Relaxed structures: Pm-3m TmMg(100) on C2/m NbAs2(20-1)

8 cells of TmMg(100) on 5 of NbAs2(20-1), with [012] along [132]; the film is strained by +2.6% and +1.9% in the plane and −2.5% along its normal. The learned potential PET-MAD placed the film on the substrate, for up to three pairs of terminations. DFT then relaxed up to 6 Å on each side of the interface, with the rest of the substrate held and the rest of the film rigid, and the same atoms of each slab alone.

The interface (60 As, 32 Mg, 30 Nb and 32 Tm atoms), relaxed in r2SCAN+rVV10:
154
Lattice="-5.1067 -6.8586 0 11.9157 -6.8586 0 0 0 40.32" pbc="T T F"
As -3.401 -7.531 6.534
As 0.003 -7.531 6.534
As 3.407 -7.531 6.534
As 6.812 -7.531 6.534
As 10.216 -7.531 6.534
As 3.409 -11.342 6.731
As 6.813 -11.342 6.731
As -1.698 -4.484 6.731
As 1.706 -4.484 6.731
As 5.111 -4.484 6.731
Nb 1.702 -9.426 7.33
Nb 5.107 -9.426 7.33
Nb 8.511 -9.426 7.33
Nb 0 -2.567 7.33
Nb 3.405 -2.567 7.33
Nb 6.81 -13.441 8.419
Nb -1.701 -6.583 8.419
Nb 1.703 -6.582 8.419
Nb 5.108 -6.582 8.419
Nb 8.512 -6.582 8.419
As 5.107 -11.474 8.991
As -3.405 -4.616 8.991
As 0 -4.616 8.991
As 3.404 -4.616 8.991
As 6.809 -4.616 8.991
As 0.002 -8.582 9.241
As 3.407 -8.582 9.241
As 6.811 -8.582 9.241
As 10.216 -8.582 9.241
As 1.704 -1.724 9.241
As -1.702 -6.867 11.122
As 1.702 -6.867 11.122
As 5.107 -6.867 11.122
As 8.511 -6.867 11.122
As 0 -0.009 11.122
As 5.107 -10.802 11.345
As 8.511 -10.802 11.345
As 0 -3.943 11.345
As 3.404 -3.943 11.345
As 6.809 -3.943 11.345
Nb 0 -8.842 11.944
Nb 3.405 -8.842 11.944
Nb 6.809 -8.842 11.944
Nb 10.213 -8.842 11.944
Nb 1.702 -1.983 11.944
Nb -3.404 -6.012 13.044
Nb 0 -6.012 13.044
Nb 3.404 -6.012 13.044
Nb 6.809 -6.012 13.044
Nb 10.213 -6.012 13.044
As 3.404 -10.911 13.644
As 6.809 -10.911 13.644
As -1.702 -4.052 13.644
As 1.702 -4.052 13.644
As 5.107 -4.052 13.644
As 0 -1.122 13.846
As -1.708 -7.959 13.892
As 1.694 -7.97 13.879
As 5.097 -7.972 13.867
As 8.506 -7.959 13.881
As 6.828 -6.371 15.724
As -3.43 -6.316 15.721
As 10.216 -6.325 15.706
As -0.039 -6.298 15.755
As 3.381 -6.326 15.758
As -1.735 -3.297 15.939
As 3.417 -10.217 16.017
As 1.732 -3.413 16.009
As 5.083 -3.369 15.996
As 6.753 -10.218 16.065
Nb 0.063 -1.431 16.529
Nb 1.651 -8.257 16.617
Nb 5.11 -8.266 16.593
Nb 8.472 -8.31 16.622
Nb -1.706 -8.273 16.658
Nb 5.15 -5.479 17.594
Nb 8.566 -5.477 17.573
Nb -1.848 -5.329 17.56
Nb 6.749 -12.321 17.682
Nb 1.705 -5.448 17.696
As 1.763 -10.372 18.356
As 10.352 -7.588 18.364
As -0.024 -3.518 18.382
As 3.431 -7.594 18.514
As -3.382 -7.372 18.523
As -0.218 -7.119 18.55
As 6.814 -7.218 18.69
As 3.596 -3.756 18.651
As 8.349 -10.761 19.362
Tm 5.71 -9.591 19.682
As 4.803 -12.124 19.866
Tm 1.249 -8.367 20.337
Tm 1.839 -2.764 20.332
Tm 8.919 -8.1 20.54
Tm -1.086 -4.997 20.482
Tm 3.891 -5.929 20.576
Tm 7.242 -5.01 20.57
Tm -4.641 -6.322 20.689
Mg 8.164 -10.639 22.334
Mg 3.413 -9.077 22.423
Mg 6.375 -7.51 22.426
Mg -1.883 -7.423 22.443
Mg 1.359 -5.563 22.401
Mg 4.694 -3.595 22.436
Mg -0.472 -2.185 22.443
Mg 4.779 -12.335 22.505
Tm 7.238 -4.729 24.148
Tm 0.654 -8.108 24.191
Tm 9.022 -8.1 24.202
Tm -4.517 -6.477 24.174
Tm 3.933 -6.38 24.16
Tm -1.203 -4.748 24.17
Tm 2.17 -3.042 24.179
Tm 5.731 -9.919 24.308
Mg 4.797 -12.441 25.975
Mg 8.201 -10.726 25.975
Mg 3.095 -9.012 25.975
Mg -2.012 -7.297 25.975
Mg 6.499 -7.297 25.975
Mg 1.392 -5.582 25.975
Mg 4.797 -3.868 25.975
Mg -0.31 -2.153 25.975
Tm 5.648 -9.869 27.796
Tm 0.541 -8.154 27.796
Tm 9.052 -8.154 27.796
Tm -4.565 -6.44 27.796
Tm 3.946 -6.44 27.796
Tm -1.161 -4.725 27.796
Tm 7.35 -4.725 27.796
Tm 2.243 -3.01 27.796
Mg 4.799 -12.441 29.65
Mg 8.204 -10.726 29.65
Mg 3.097 -9.012 29.65
Mg -2.01 -7.297 29.65
Mg 6.501 -7.297 29.65
Mg 1.395 -5.583 29.65
Mg 4.799 -3.868 29.65
Mg -0.307 -2.153 29.65
Tm 5.649 -9.871 31.55
Tm 0.542 -8.156 31.55
Tm 9.053 -8.156 31.55
Tm -4.565 -6.442 31.55
Tm 3.946 -6.442 31.55
Tm -1.16 -4.727 31.55
Tm 7.351 -4.727 31.55
Tm 2.244 -3.012 31.55
Mg 4.8 -12.444 33.483
Mg 8.205 -10.729 33.483
Mg 3.098 -9.015 33.483
Mg -2.009 -7.3 33.483
Mg 6.502 -7.3 33.483
Mg 1.396 -5.585 33.483
Mg 4.8 -3.871 33.483
Mg -0.307 -2.156 33.483

The strained slab of Pm-3m TmMg(100) alone (32 Mg and 32 Tm atoms), relaxed in r2SCAN+rVV10:
64
Lattice="-5.1067 -6.8586 0 11.9157 -6.8586 0 0 0 26.88" pbc="T T F"
Tm 5.606 -9.849 7.124
Tm 0.499 -8.135 7.124
Tm 9.011 -8.135 7.124
Tm -4.607 -6.42 7.124
Tm 3.904 -6.42 7.124
Tm -1.203 -4.705 7.124
Tm 7.308 -4.705 7.124
Tm 2.202 -2.991 7.124
Mg 4.755 -12.422 8.854
Mg 8.159 -10.707 8.854
Mg 3.053 -8.992 8.854
Mg -2.054 -7.278 8.854
Mg 6.457 -7.278 8.854
Mg 1.35 -5.563 8.854
Mg 4.755 -3.848 8.854
Mg -0.352 -2.134 8.854
Tm 5.606 -9.85 10.663
Tm 0.499 -8.135 10.663
Tm 9.011 -8.135 10.663
Tm -4.607 -6.42 10.663
Tm 3.904 -6.42 10.663
Tm -1.203 -4.705 10.663
Tm 7.308 -4.705 10.663
Tm 2.201 -2.991 10.663
Mg 4.755 -12.422 12.483
Mg 8.159 -10.707 12.483
Mg 3.053 -8.992 12.483
Mg -2.054 -7.278 12.483
Mg 6.457 -7.278 12.483
Mg 1.35 -5.563 12.483
Mg 4.755 -3.848 12.483
Mg -0.352 -2.134 12.483
Tm 5.606 -9.85 14.303
Tm 0.499 -8.135 14.303
Tm 9.011 -8.135 14.303
Tm -4.607 -6.42 14.303
Tm 3.904 -6.42 14.303
Tm -1.203 -4.706 14.303
Tm 7.308 -4.706 14.303
Tm 2.201 -2.991 14.303
Mg 4.757 -12.422 16.157
Mg 8.162 -10.707 16.157
Mg 3.055 -8.992 16.157
Mg -2.052 -7.278 16.157
Mg 6.459 -7.278 16.157
Mg 1.353 -5.563 16.157
Mg 4.757 -3.849 16.157
Mg -0.349 -2.134 16.157
Tm 5.607 -9.852 18.058
Tm 0.5 -8.137 18.058
Tm 9.011 -8.137 18.058
Tm -4.607 -6.422 18.058
Tm 3.904 -6.422 18.058
Tm -1.202 -4.708 18.058
Tm 7.309 -4.708 18.058
Tm 2.202 -2.993 18.058
Mg 4.758 -12.425 19.99
Mg 8.163 -10.71 19.99
Mg 3.056 -8.995 19.99
Mg -2.051 -7.28 19.99
Mg 6.46 -7.28 19.99
Mg 1.354 -5.566 19.99
Mg 4.758 -3.851 19.99
Mg -0.349 -2.136 19.99

The interface (60 As, 32 Mg, 30 Nb and 32 Tm atoms), relaxed in r2SCAN+rVV10:
154
Lattice="-5.1067 -6.8586 0 11.9157 -6.8586 0 0 0 40.32" pbc="T T F"
As -3.401 -7.531 6.908
As 0.003 -7.531 6.908
As 3.407 -7.531 6.908
As 6.812 -7.531 6.908
As 10.216 -7.531 6.908
As 3.409 -11.342 7.104
As 6.813 -11.342 7.104
As -1.698 -4.484 7.104
As 1.706 -4.484 7.104
As 5.111 -4.484 7.104
Nb 1.702 -9.426 7.703
Nb 5.107 -9.426 7.703
Nb 8.511 -9.426 7.703
Nb 0 -2.567 7.703
Nb 3.405 -2.567 7.703
Nb 6.81 -13.441 8.792
Nb -1.701 -6.583 8.792
Nb 1.703 -6.582 8.792
Nb 5.108 -6.582 8.792
Nb 8.512 -6.582 8.792
As 5.107 -11.474 9.364
As -3.405 -4.616 9.364
As 0 -4.616 9.364
As 3.404 -4.616 9.364
As 6.809 -4.616 9.364
As 0.002 -8.582 9.614
As 3.407 -8.582 9.614
As 6.811 -8.582 9.614
As 10.216 -8.582 9.614
As 1.704 -1.724 9.614
As -1.702 -6.867 11.495
As 1.702 -6.867 11.495
As 5.107 -6.867 11.495
As 8.511 -6.867 11.495
As 0 -0.009 11.495
As 5.107 -10.802 11.718
As 8.511 -10.802 11.718
As 0 -3.943 11.718
As 3.404 -3.943 11.718
As 6.809 -3.943 11.718
Nb 0 -8.842 12.317
Nb 3.405 -8.842 12.317
Nb 6.809 -8.842 12.317
Nb 10.213 -8.842 12.317
Nb 1.702 -1.983 12.317
Nb -3.404 -6.012 13.417
Nb 0 -6.012 13.417
Nb 3.404 -6.012 13.417
Nb 6.809 -6.012 13.417
Nb 10.213 -6.012 13.417
As 3.404 -10.911 14.017
As 6.809 -10.911 14.017
As -1.702 -4.052 14.017
As 1.702 -4.052 14.017
As 5.107 -4.052 14.017
As -1.701 -7.97 14.246
As 1.707 -7.969 14.247
As 5.109 -7.981 14.232
As 8.498 -7.991 14.184
As -0.008 -1.121 14.255
As -0.022 -6.355 16.122
As 3.414 -6.274 16.11
As 6.769 -6.258 16.113
As 10.284 -6.264 16.107
As -3.408 -6.321 16.151
As 3.433 -10.212 16.332
As 1.685 -3.33 16.346
As 6.883 -10.223 16.419
As 5.124 -3.36 16.381
As -1.792 -3.388 16.459
Nb 8.536 -8.145 16.796
Nb 5.115 -8.263 16.941
Nb -1.642 -8.327 16.961
Nb 1.738 -8.254 16.98
Nb -0.053 -1.449 17.015
Nb 1.702 -5.434 17.957
Nb 8.514 -5.441 17.974
Nb 6.858 -12.307 18.079
Nb -1.731 -5.569 18.069
Nb 5.068 -5.38 18.071
As 1.771 -10.445 18.736
As 5.178 -10.326 18.774
As 6.932 -7.737 18.792
As -3.37 -7.56 18.841
As 3.475 -7.25 18.889
As 10.134 -7.208 18.944
As 0.097 -7.408 18.958
As -0.152 -3.674 19.032
Mg 9.164 -9.623 19.116
As 3.112 -3.939 19.519
As 8.246 -11.629 20.272
Mg 3.238 -9.151 20.549
Mg 6.82 -5.982 20.526
Mg -0.15 -1.546 20.534
Mg 5.202 -3.129 20.591
Mg 4.763 -11.985 20.73
Mg 0.958 -5.362 20.713
Mg -1.779 -6.919 20.809
Tm 6.488 -9.447 21.284
Tm 3.872 -6.036 21.545
Tm -1.536 -4.051 21.961
Tm 2.333 -2.72 22.094
Tm 9.207 -7.614 22.268
Tm 0.724 -7.798 22.545
Tm -4.501 -6.095 22.498
Tm 2.279 -11.043 22.702
Mg 6.414 -6.978 23.833
Mg 3.528 -8.479 23.865
Mg 4.966 -11.845 24.021
Mg -1.883 -6.878 24.021
Mg 1.444 -5.094 23.951
Mg 4.703 -3.533 24.024
Mg -0.206 -1.841 24.024
Mg 8.189 -10.216 24.116
Tm 7.437 -12.861 25.859
Tm 5.734 -9.431 25.859
Tm 0.628 -7.717 25.859
Tm 9.139 -7.717 25.859
Tm 4.032 -6.002 25.859
Tm -1.074 -4.287 25.859
Tm 7.437 -4.287 25.859
Tm 2.33 -2.573 25.859
Mg 4.883 -12.003 27.679
Mg 8.288 -10.289 27.679
Mg 3.181 -8.574 27.679
Mg -1.926 -6.859 27.679
Mg 6.586 -6.859 27.679
Mg 1.479 -5.145 27.679
Mg 4.883 -3.43 27.679
Mg -0.223 -1.715 27.679
Tm 7.433 -12.861 29.577
Tm 5.731 -9.432 29.577
Tm 0.624 -7.717 29.577
Tm 9.135 -7.717 29.577
Tm 4.029 -6.003 29.577
Tm -1.078 -4.288 29.577
Tm 7.433 -4.288 29.577
Tm 2.326 -2.573 29.577
Mg 4.885 -12.001 31.454
Mg 8.29 -10.286 31.454
Mg 3.183 -8.572 31.454
Mg -1.923 -6.857 31.454
Mg 6.588 -6.857 31.454
Mg 1.481 -5.142 31.454
Mg 4.885 -3.428 31.454
Mg -0.221 -1.713 31.454
Tm 7.438 -12.863 33.27
Tm 5.735 -9.433 33.27
Tm 0.629 -7.719 33.27
Tm 9.14 -7.719 33.27
Tm 4.033 -6.004 33.27
Tm -1.074 -4.289 33.27
Tm 7.438 -4.289 33.27
Tm 2.331 -2.575 33.27

The strained slab of Pm-3m TmMg(100) alone (32 Mg and 32 Tm atoms), relaxed in r2SCAN+rVV10:
64
Lattice="-5.1067 -6.8586 0 11.9157 -6.8586 0 0 0 26.88" pbc="T T F"
Mg 4.881 -11.989 7.043
Mg 8.284 -10.273 7.042
Mg 3.179 -8.555 7.042
Mg -1.931 -6.839 7.042
Mg 6.58 -6.842 7.042
Mg 1.474 -5.126 7.042
Mg 4.878 -3.413 7.041
Mg -0.229 -1.694 7.043
Tm 7.433 -12.843 8.974
Tm 2.325 -11.127 8.972
Tm 5.73 -9.413 8.973
Tm 0.623 -7.699 8.972
Tm 9.133 -7.699 8.973
Tm 4.028 -5.983 8.972
Tm -1.079 -4.269 8.973
Tm 2.326 -2.554 8.973
Mg 4.878 -11.985 10.793
Mg 8.283 -10.27 10.794
Mg 3.176 -8.555 10.793
Mg -1.93 -6.841 10.794
Mg 6.581 -6.841 10.793
Mg 1.474 -5.127 10.793
Mg 4.879 -3.412 10.793
Mg -0.228 -1.697 10.793
Tm 7.432 -12.842 12.582
Tm 2.325 -11.127 12.582
Tm 5.729 -9.413 12.582
Tm 0.623 -7.698 12.582
Tm 9.134 -7.698 12.582
Tm 4.027 -5.983 12.582
Tm -1.079 -4.269 12.582
Tm 2.325 -2.554 12.582
Mg 4.878 -11.985 14.402
Mg 8.283 -10.27 14.402
Mg 3.176 -8.555 14.402
Mg -1.931 -6.841 14.402
Mg 6.581 -6.841 14.402
Mg 1.474 -5.126 14.402
Mg 4.878 -3.411 14.402
Mg -0.228 -1.697 14.402
Tm 7.428 -12.842 16.3
Tm 2.321 -11.128 16.3
Tm 5.726 -9.413 16.3
Tm 0.619 -7.699 16.3
Tm 9.13 -7.699 16.3
Tm 4.024 -5.984 16.3
Tm -1.083 -4.269 16.3
Tm 2.321 -2.555 16.3
Mg 4.88 -11.982 18.177
Mg 8.285 -10.268 18.177
Mg 3.178 -8.553 18.177
Mg -1.928 -6.838 18.177
Mg 6.583 -6.838 18.177
Mg 1.476 -5.124 18.177
Mg 4.88 -3.409 18.177
Mg -0.226 -1.694 18.177
Tm 7.433 -12.844 19.993
Tm 2.326 -11.129 19.993
Tm 5.73 -9.415 19.993
Tm 0.624 -7.7 19.993
Tm 9.135 -7.7 19.993
Tm 4.028 -5.985 19.993
Tm -1.079 -4.271 19.993
Tm 2.326 -2.556 19.993
